Trigonal CoS2O6F2 from first principles

The starting structure is a guess, made by putting other elements into another crystal's structure, and relaxing or resizing it with learned potentials.

Method
We optimised the atoms and lattice with plane-wave r2SCAN+rVV10 in our DFT code, keeping the symmetry. We then ran the hybrid HSE06 (VASP) on the result.

Computing times, on virtual CPUs of a shared AMD EPYC server
Method | k-points | One run
r2SCAN+rVV10 (our DFT code) | 6×6×4 | 51 s on 1 CPU
r2SCAN+rVV10 (VASP) | 6×6×4 | not given
r2SCAN (our DFT code) | 6×6×4 | 48 s on 1 CPU
HSE06 (VASP) | 4×4×2 | not given
HISS (our DFT code) | 4×4×3 | 57 s on 2 CPUs
PBEsol+DMFT (w2dynamics) | 8×8×6 | not given
One run is the wall time to compute the 11-atom cell from scratch, at fixed geometry with those k-points, plus any analysis of its bands, orbitals and charges, which differs between methods. Semilocal runs correct the energies, forces and stresses of HISS (our DFT code) for a coarse k-mesh, and a single run's time leaves them out. DMFT's k-points and times are for primitive cells, which can have fewer atoms, and one run covers its bands and all the iterations of its loop.

The formation energy's elemental references include the S8 molecule. Bulk CoS2O6F2 was computed with parallel spins. At its relaxed geometry under rVV10, the lower of two antiparallel starts ends within 15 meV per magnetic atom, so the true order is left open.

Properties
Band gap (eV): r2SCAN+rVV10 gives 1.79, HSE06 gives 4.92
Formation energy (eV/atom): r2SCAN+rVV10 gives −1.618
Spin moment per atom (μB): r2SCAN+rVV10 gives 0.27, HSE06 gives 0.27
Volume per atom (Å³): r2SCAN+rVV10 gives 12.81

In r2SCAN+rVV10 the valence edge is mainly Co d; the conduction edge is mainly Co d. The hybrid HISS in our DFT code disagrees on the band gap, giving 6.47 eV. SOGGA typically makes a semiconductor's gap 1.2 eV too narrow. SOGGA in the program VASP disagrees on the band gap, giving 0.36 eV. Dynamical mean-field theory (PBEsol+DMFT in w2dynamics; U = 8.1 eV and J = 0.88 eV on Co d; a static U of 12 eV on F p and 8 eV on O p and 3 eV on S p) describes the paramagnet at 600 K. Such results depend on U and J, and a gap is typically 0.6 eV off. The paramagnet is an insulator, whose states are 92% Co d just below the gap and 87% just above. It has a gap of about 5.7 eV and unscreened d moments of up to 2.9 μB.

Stability
At 0 K, rVV10 in our DFT code finds no imaginary vibration at the zone centre.

Structure
The crystal is trigonal (P-3). Its primitive cell in JSON:
{"lattice_angstrom": [[4.9428, 0.0, 0.0], [-2.4714, 4.2806, 0.0], [0.0, 0.0, 6.6577]], "species": ["O", "O", "O", "O", "O", "O", "F", "F", "S", "S", "Co"], "fractional": [[0.0644, 0.368, 0.1806], [0.9356, 0.632, 0.8194], [0.632, 0.6964, 0.1806], [0.368, 0.3036, 0.8194], [0.3036, 0.9356, 0.1806], [0.6964, 0.0644, 0.8194], [0.3333, 0.6667, 0.4651], [0.6667, 0.3333, 0.5349], [0.3333, 0.6667, 0.2312], [0.6667, 0.3333, 0.7688], [0.0, 0.0, 0.0]]}